Relaxed structures: amorphous As50P7Sb5Se38

A learned potential made each cell by melting and quenching, and DFT then relaxed it at 0 K.

A cell of the glass, with its volume free (As50P7Sb5Se38), relaxed in r2SCAN+rVV10:
100
Lattice="13.9153 0 0 0 13.9153 0 0 0 13.9153" pbc="T T T"
As 7.464 8.581 0.302
Sb 12.937 9.608 0.271
As 2.624 11.551 0.306
As 12.155 1.438 0.671
P 7.924 11.948 1.047
Se 6.321 6.571 1.109
As 2.665 7.952 1.228
Se 3.974 2.055 1.272
P 1.361 13.78 1.475
Se 12.888 6.94 1.564
As 0.454 2.017 1.655
Se 11.091 3.425 1.673
As 9.587 8.859 1.71
As 6.469 10.223 1.889
As 6.527 13.671 1.859
As 8.358 1.4 2.029
Se 0.365 10.351 2.405
As 4.672 7.434 2.633
As 13.536 12.682 2.694
As 9.347 6.656 2.801
Se 3.84 11.981 3.002
As 7.162 3.333 3.152
Se 1.734 4.968 3.17
As 2.697 0.164 3.398
As 4.124 5.144 3.495
As 8.322 9.972 3.542
Sb 11.801 6.542 3.853
As 11.313 0.869 4.402
As 11.467 9.108 4.469
Se 5.703 1.991 4.556
As 8.036 7.73 4.643
As 1.622 3.122 4.736
Se 8.924 3.846 4.711
Sb 5.768 12.247 4.781
Se 10.865 12.446 4.814
Se 0.737 13.21 4.763
Se 13.213 3.549 5.247
Se 0.914 7.667 5.624
As 13.566 9.78 5.604
As 9.291 1.681 5.68
As 3.949 6.008 5.835
Se 5.106 9.937 5.848
As 2.781 10.59 5.901
As 9.74 8.686 6.187
Se 4.158 13.804 6.218
As 12.604 1.514 6.447
As 2.575 4.195 6.803
Se 6.01 5.13 6.761
As 5.297 2.808 6.854
As 10.574 12.993 7.163
P 10.697 2.754 7.275
Se 10.255 6.572 7.285
As 2.122 8.736 7.447
As 0.506 5.235 7.709
Se 8.356 12.204 7.7
As 2.939 12.327 7.655
P 6.709 1.219 8.13
As 13.68 9.307 8.077
As 10.233 10.925 8.471
As 5.204 11.907 8.499
Se 0.423 3.054 8.933
Se 8.168 4.502 9.068
Se 13.629 11.533 9.147
Se 10.306 1.606 9.232
As 3.029 1.153 9.345
As 2.294 6.128 9.276
As 6.144 8.377 9.284
As 11.161 7.351 9.374
As 5.327 0.172 9.826
As 8.024 2.232 9.819
Se 11.937 5.237 10.127
Se 4.814 10.183 10.19
Se 8.159 9.209 10.42
Se 3.843 3.087 10.518
Se 1.266 7.92 10.586
As 1.654 11.644 10.621
As 1.665 4.176 10.685
Se 10.577 11.786 10.748
P 9.299 7.346 10.851
As 13.11 0.303 11.111
Se 5.448 6.884 11.056
As 8.515 12.944 11.248
As 1.726 0.126 11.344
Sb 7.541 5.436 11.373
As 12.855 2.463 12.413
As 0.594 7.267 12.75
P 0.709 11.328 12.749
Se 9.653 0.499 12.811
Sb 12.291 5.613 12.76
Se 10.471 7.679 12.75
Se 7.375 11.445 12.812
Se 4.172 12.72 12.788
P 13.312 13.052 13.221
Se 1.137 2.834 13.395
As 8.085 2.201 13.612
Se 3.755 9.425 13.602
Se 2.403 6.023 13.713
As 5.289 0.751 13.827
Se 9.623 4.055 13.868
Se 11.468 11.855 13.909

A cell of the glass, with its volume free (As50P7Sb5Se38), relaxed in r2SCAN+rVV10:
100
Lattice="14.0588 0 0 0 14.0588 0 0 0 14.0588" pbc="T T T"
Se 11.397 1.44 0.027
Sb 9.928 8.79 0.099
Se 3.521 9.046 0.43
Se 7.669 0.323 0.607
As 8.473 5.334 0.983
Sb 5.384 3.806 1.27
As 12.316 5.785 1.505
As 1.266 0.228 1.65
As 0.507 2.577 1.717
As 6.293 7.763 1.944
Se 9.192 3.392 2.199
As 4.032 1.716 2.275
As 12.271 1.699 2.274
Se 12.66 8.041 2.262
As 13.072 13.395 2.312
As 1.551 5.768 2.39
As 8.525 7.103 2.746
As 4.751 11.308 2.831
As 0.978 8.165 2.867
P 6.125 1.008 3.232
Se 3.673 5.515 3.419
Se 2.591 11.17 3.683
As 8.15 12.239 3.757
As 5.788 9.271 3.907
Se 0.985 2.853 4.098
P 5.961 12.981 4.138
As 3.353 3.132 4.259
Se 10.185 0.729 4.521
As 8.055 9.895 4.544
Se 12.969 10.466 4.571
Se 7.703 6.009 4.685
Sb 8.883 3.625 4.805
Se 6.306 2.289 5.018
Se 11.308 7.232 4.968
Se 11.715 3.91 5.164
As 0.866 7.196 5.158
As 9.326 12.917 5.818
Sb 2.886 8.857 5.9
As 11.857 1.721 6.072
As 13.042 8.544 6.068
Sb 0.424 12 6.07
As 5.398 13.245 6.444
As 10.54 6.085 6.957
As 7.671 10.333 6.979
Se 5.321 10.927 7.101
Se 7.569 13.836 7.221
Se 2.797 3.136 7.35
P 7.417 8.032 7.494
Se 1.424 10.206 7.643
Se 3.541 6.883 7.687
Se 10.184 1.722 7.83
Se 6.21 4.719 7.789
Se 12.602 12.739 7.778
As 12.803 6.206 7.987
Se 9.613 8.102 8.123
As 13.228 3.656 8.422
As 0.856 1.72 8.51
As 11.666 10.731 8.763
As 4.235 3.754 9.09
As 7.56 3.334 9.186
Se 5.719 1.751 9.362
As 4.224 8.318 9.438
As 9.801 12.165 9.51
Se 6.672 8.254 9.632
As 11.37 2.655 9.714
As 13.002 0.864 10.247
Se 12.078 6.411 10.237
Se 3.004 13.908 10.185
As 2.153 2.105 10.564
Se 0.462 11.94 10.636
Se 1.684 5.305 10.691
As 13.573 4.524 10.781
As 8.493 10.714 11.116
Se 7.374 4.676 11.24
As 12.485 10.802 11.168
Se 3.878 10.89 11.19
Se 9.061 1.25 11.287
As 6.329 12.968 11.264
Se 4.574 6.942 11.5
As 1.239 8.494 11.476
P 11.156 12.772 11.462
Se 9.846 8.735 11.55
As 4.63 0.673 11.861
As 0.159 1.875 12.164
As 1.791 10.799 12.383
P 8.133 13.677 12.575
As 8.585 3.236 12.746
P 9.555 11.986 12.828
P 2.989 7.733 12.887
As 5.304 11.523 13.053
Se 13.758 8.24 13.325
As 0.775 13.787 13.287
Se 3.486 3.962 13.418
As 13.678 5.85 13.416
As 6.518 2.125 13.5
As 10.53 6.155 13.87
As 12.476 13.316 13.916
Se 4.077 13.366 13.94
As 2.085 5.795 14.004
Se 7.304 8.611 13.979

A cell of the glass, with its volume free (As50P7Sb5Se38), relaxed in r2SCAN+rVV10:
100
Lattice="14.0475 0 0 0 14.0475 0 0 0 14.0475" pbc="T T T"
Se 3.052 1.281 0.02
As 10.021 0.548 0.2
As 4.38 13.326 0.283
As 2.261 6.547 0.542
P 6.573 2.21 0.615
As 4.369 3.21 0.629
As 2.627 10.485 0.792
Se 8.856 6.051 0.893
As 0.032 7.54 0.94
Se 11.339 11.231 1.112
As 10.002 9.277 1.373
Se 7.781 12.784 1.831
Se 6.374 8.165 2.232
Se 0.965 9.402 2.168
Se 0.137 0.795 2.526
Se 7.597 2.519 2.451
Se 0.948 4.418 2.677
As 4.574 13.636 2.71
Sb 12.433 5.168 2.889
Sb 7.162 5.722 2.876
As 5.927 11.632 2.854
As 11.621 8.49 3.119
Se 11.144 2.897 3.262
As 4.312 8.717 3.321
Se 2.638 12.354 3.323
As 8.565 9.932 3.381
As 12.148 10.894 3.378
As 12.464 0.016 4.05
As 1.478 6.421 4.022
P 1.678 0.208 4.142
Se 3.878 6.501 4.222
Se 9.358 6.035 4.289
Se 10.05 11.494 4.46
As 9.829 8.366 4.843
As 12.475 2.238 5.127
As 6.437 11.563 5.294
Se 5.762 1.255 5.419
Se 0.192 13.093 5.427
Se 12.669 5.669 5.469
As 4.875 9.626 5.633
Se 9.034 0.866 5.866
As 0.918 5.01 5.939
Se 6.543 8.013 6.239
As 4.742 13.243 6.209
Se 12.934 9.403 6.334
As 1.324 8.812 6.375
As 7.275 4.184 6.602
P 10.803 1.914 6.768
Se 4.8 4.382 6.803
As 11.337 12.518 7.131
Se 2.179 1.178 7.211
As 7.222 1.739 7.272
Se 1.358 6.694 7.576
Se 10.257 3.738 7.726
P 13.16 11.119 7.823
Se 8.547 10.341 8.01
Sb 5.265 6.603 8.072
Se 12.038 0.584 8.195
Se 1.917 9.582 8.526
As 3.188 11.879 8.478
Se 5.409 13.426 8.498
Se 7.557 5.473 8.652
As 1.279 13.615 8.732
Sb 10.957 8.034 8.872
Sb 3.87 1.995 9.086
As 10.091 11.797 9.217
Se 2.197 4.139 9.499
As 7.409 9.105 9.731
As 12.037 10.33 9.765
Se 12.73 6.422 9.986
As 9.038 1.255 10.362
As 0.621 2.651 10.536
As 2.172 0.688 10.773
Se 3.604 11.386 10.828
P 7.178 2.476 11.047
As 9.28 8.039 11.014
As 10.754 2.802 11.229
As 1.235 11.146 11.286
As 1.138 8.639 11.438
P 7.453 10.802 11.418
As 11.986 0.575 11.484
Se 5.595 1.017 11.541
Se 9.621 10.295 11.976
As 9.753 13.564 11.978
As 5.003 8.018 12.086
As 12.004 6.641 12.237
As 2.165 5.402 12.344
As 4.377 4.265 12.384
As 0.844 3.437 12.946
As 7.724 5.572 12.887
P 7.783 3.187 13.043
As 13.252 8.684 12.964
As 2.819 8.529 13.236
Se 6.431 9.626 13.159
Se 12.86 4.666 13.401
As 10.036 2.934 13.612
Se 1.074 11.831 13.57
As 5.442 6.111 13.687
Se 12.414 0.547 13.854
As 6.739 13.939 13.883

A cell of the glass, with its volume free (As50P7Sb5Se38), relaxed in r2SCAN+rVV10:
100
Lattice="14.0735 0 0 0 14.0735 0 0 0 14.0735" pbc="T T T"
As 4.824 5.786 0.218
P 12.552 3.762 0.413
Se 0.713 4.041 0.536
Sb 8.99 4.124 0.493
Se 1.984 12.212 0.54
P 2.371 7.39 0.701
Se 3.914 2.087 0.969
As 10.773 0.942 1.202
As 8.422 1.706 1.447
Se 7.001 5.483 1.434
Se 5.661 12.69 1.524
As 0.157 7.201 1.602
As 14.008 9.705 1.621
As 1.64 2.192 1.844
As 5.191 9.019 2.155
Se 2.838 8.835 2.41
As 11.914 2.821 2.469
As 2.264 13.349 2.616
Se 10.157 4.375 2.902
As 11.979 10.181 2.899
As 3.487 5.14 3.129
As 11.307 7.842 3.308
Se 14.024 13.049 3.278
Se 8.892 7.753 3.426
As 5.383 11.206 3.41
Sb 5.547 3.38 3.469
As 1.934 3.447 4.037
As 5.862 7.435 3.952
Se 3.122 11.61 4.13
Se 6.799 0.259 4.337
Se 8.763 11.318 4.324
As 10.602 0.177 4.476
As 8.649 1.679 4.973
Se 3.707 2.177 5.026
As 3.77 6.682 5.024
P 8.503 9.193 5.102
As 12.822 10.228 5.298
Sb 0.351 0.612 5.383
Se 6.932 4.584 5.399
Se 0.902 9.26 5.68
As 11.859 8.006 5.762
As 6.251 8.994 5.818
As 10.291 12.244 5.922
Se 11.976 1.378 6.029
As 5.497 13.862 6.321
As 5.095 5.387 6.721
Se 0.14 5.598 6.836
Se 9.79 8.751 6.845
Se 14.019 12.814 7.15
Sb 1.966 11.214 7.195
As 8.595 1.401 7.424
Se 6.807 12.06 7.413
P 8.762 13.102 7.532
As 6.576 7.239 7.582
Se 6.271 1.488 7.83
Se 0.941 2.184 7.932
As 1.788 6.946 8.049
Se 10.437 5.266 8.052
P 13.983 4.014 8.4
As 11.695 3.454 8.937
Se 5.005 8.447 8.972
Se 3.242 0.013 9.163
Se 2.912 5.239 9.318
Se 0.86 10.298 9.379
As 9.748 12.24 9.455
Se 12.453 8.074 9.83
As 11.144 0.14 9.979
As 0.949 13.851 10.111
As 10.748 6.419 10.221
As 0.645 7.214 10.251
As 8.675 8.471 10.329
As 3.963 12.099 10.329
As 0.815 4.744 10.466
As 6.47 9.725 10.475
Se 8.435 2.676 10.639
As 7.81 12.972 10.884
P 6.865 5.606 11.013
Se 11.917 4.497 11.134
As 1.662 11.69 11.194
Se 12.411 12.749 11.468
Se 5.039 2.91 11.576
As 10.052 10.147 11.607
As 9.243 0.676 11.85
As 4.854 6.569 11.917
Se 1.257 1.293 11.982
P 7.106 3.707 12.167
As 8.142 7.108 12.303
Se 4.704 13.273 12.323
As 6.134 8.56 12.651
Se 8.363 11.476 12.729
Se 2.279 8.604 12.929
As 11.703 1.997 13.183
As 3.663 3.793 13.318
As 13.553 7.177 13.292
As 13.163 9.643 13.339
Sb 13.531 0.077 13.399
Se 11.13 6.822 13.544
Se 7.237 0.741 13.726
As 10.718 9.181 13.838
As 4.28 11.569 13.962

A cell of the glass, with its volume free (As50P7Sb5Se38), relaxed in r2SCAN+rVV10:
100
Lattice="14.1162 0 0 0 14.1162 0 0 0 14.1162" pbc="T T T"
Se 2.925 2.194 0.122
As 13.424 3.39 0.187
As 6.354 13.754 0.188
As 11.454 4.939 0.254
Sb 2.407 11.342 0.26
As 9.955 2.944 0.617
As 6.331 3.455 0.613
As 0.844 5.298 0.682
As 11.525 9.173 0.822
As 6.957 7.401 0.936
As 7.325 9.884 0.911
Se 1.078 13.511 0.869
Se 9.601 12.385 0.972
As 2.762 4.026 1.663
As 12.722 11.174 1.67
Se 6.514 1.393 1.812
As 0.712 9.798 1.8
Se 4.325 11.626 1.956
Se 9.667 6.883 2.533
Se 13.991 5.972 2.827
Se 9.034 3.399 2.883
As 12.388 4.2 2.903
Se 5.764 7.191 3.006
As 3.438 7.934 2.993
As 11.272 8.528 3.179
Se 1.781 2.549 3.311
As 12.28 0.769 3.396
As 3.767 10.257 3.834
As 10.322 5.089 3.97
Se 1.408 10.744 3.954
As 10.032 10.458 4.164
As 7.554 10.157 4.519
As 13.15 2.659 4.741
As 4.831 3.719 4.679
As 12.759 12.894 4.821
As 10.49 13.961 4.794
As 2.365 3.911 5.248
Se 3.397 7.286 5.312
Se 4.801 1.441 5.511
P 8.395 8.294 5.672
Sb 0.997 8.296 6.044
P 10.235 9.325 6.233
Se 7.804 11.914 6.198
P 11.565 2.792 6.601
Se 5.842 4.838 6.571
As 13.377 5.304 6.597
As 2.728 1.863 6.663
Se 13.725 13.976 6.742
Se 4.716 11.924 6.802
P 10.632 0.813 6.943
As 9.717 4.359 6.947
Se 8.464 1.477 6.972
As 2.354 11.796 6.993
Se 11.196 6.247 7.239
Se 12.938 9.911 7.473
Se 7.293 7.943 7.588
As 9.486 11.022 7.656
As 3.814 5.329 7.816
Se 13.229 3.313 8.021
Se 0.729 6.477 8.022
As 2.384 9.537 8.012
Se 3.142 3.164 8.681
Sb 12.435 12.737 8.686
Se 5.557 0.591 8.911
As 5.754 12.339 9.034
P 0.366 10.028 9.066
As 2.146 13.105 9.066
As 8.064 9.661 9.184
As 9.066 4.854 9.351
Sb 7.968 1.14 9.572
Se 7.103 3.565 9.801
Se 12.251 0.953 9.898
Se 4.94 8.256 10.001
As 10.02 8.283 10.009
P 0.374 11.981 10.095
As 4.615 5.853 10.2
Sb 13.171 8.224 10.467
As 3.788 11.925 10.505
Se 10.72 3.777 10.661
Se 11.362 10.051 10.983
Se 2.4 5.86 11.225
As 2.339 8.225 11.744
As 7.796 11.877 11.683
As 13.748 0.829 11.759
As 6.606 8.452 11.784
Se 13.911 3.268 11.945
As 11.384 5.711 11.982
Se 9.322 7.043 12.029
Se 3.633 13.82 12.057
P 5.666 0.722 12.333
Se 0.167 8.293 12.824
As 4.806 2.856 12.858
As 6.058 10.59 12.933
Se 8.19 3.526 13.191
As 8.551 13.615 13.202
As 5.356 6.902 13.265
Se 12.069 0.115 13.38
As 13.521 12.34 13.735
Se 3.466 8.225 13.913
As 9.521 10.299 13.898

A cell of the glass, with its volume free (As50P7Sb5Se38), relaxed in r2SCAN+rVV10:
100
Lattice="14.0478 0 0 0 14.0478 0 0 0 14.0478" pbc="T T T"
As 5.303 7.01 0.046
As 12.208 0.184 0.365
P 4.65 4.737 0.377
As 10.763 11.157 0.365
As 4.74 11.932 0.421
Se 8.383 2.576 0.466
As 3.978 1.39 0.758
Se 11.898 5.821 1.002
As 9.503 6.068 1.141
Sb 6.639 13.592 1.313
As 11.82 3.422 1.392
Se 3.654 8.195 1.411
As 2.89 13.261 1.431
As 1.948 2.616 1.546
As 2.61 5.022 1.548
As 11.682 9.166 1.523
As 9.329 8.414 1.87
Se 5.895 4.418 2.294
Se 13.66 13.966 2.273
As 9.585 3.233 2.451
As 7.969 11.493 2.517
As 10.004 0.943 3.342
Se 6.259 9.964 3.26
Se 12.965 3.657 3.46
Se 11.791 10.528 3.512
Se 3.89 13.494 3.556
As 3.99 5.049 3.688
Se 1.311 10.89 3.689
As 0.692 8.555 4.083
Sb 12.549 1.214 4.217
As 9.518 8.029 4.326
As 8.349 5.86 4.496
As 3.552 10.975 4.469
Se 3.279 2.924 4.631
As 11.778 7.053 4.579
Se 8.482 12.148 4.783
Se 3.79 8.425 4.982
P 12.704 9.181 5.081
Se 6.452 7.02 5.248
As 7.118 10.239 5.55
As 7.114 1.184 5.574
Se 9.478 1.668 5.592
P 1.863 8.308 6.13
As 1.669 5.913 6.204
Se 11.61 12.47 6.291
Se 0.855 13.906 6.369
As 6.518 3.464 6.483
Se 5.747 12.05 6.508
Se 9.383 5.245 6.676
P 11.329 6.441 6.838
As 4.057 3.071 6.895
P 12.672 4.673 6.874
As 13.82 11.81 6.923
P 3.016 13.743 7.029
As 3.518 11.42 7.128
Se 3.594 5.382 7.593
As 6.859 0.519 7.961
Sb 6.534 6.437 8.113
As 0.217 5.69 8.231
As 13.604 8.095 8.25
As 10.827 13.814 8.236
As 11.419 3.389 8.43
Se 5.146 8.652 8.436
Se 8.592 12.933 8.422
As 7.549 2.79 8.655
Se 10.865 10.114 8.683
Se 8.532 7.796 9.128
As 7.153 9.738 9.212
Se 2.913 14.017 9.298
Se 13.389 2.331 9.451
Se 13.808 12.072 9.457
As 1.447 8.455 9.832
As 3.289 11.656 9.78
As 5.496 3.23 10.008
Se 10.999 5.169 10.042
As 11.417 12.074 9.953
As 12.018 8.543 10.137
As 5.558 12.245 10.649
Se 6.266 5.363 10.741
As 13.926 9.957 11.078
Se 10.491 0.833 11.305
As 0.603 6.617 11.346
P 12.26 2.052 11.384
As 6.076 9.975 11.505
Se 6.142 1.758 11.8
As 4.135 7.443 11.874
Se 2.616 5.54 11.964
As 11.753 4.253 12.157
Sb 9.076 3.771 12.269
As 3.841 1.281 12.35
As 3.885 12.829 12.355
Se 9.821 9.869 12.608
As 13.938 1.067 12.782
Se 8.831 6.318 12.918
Se 7.968 13.009 13.144
Se 0.309 8.143 13.232
Sb 2.703 9.32 13.342
As 7.617 10.647 13.353
Se 12.775 12.066 13.466
Se 0.623 3.188 13.635
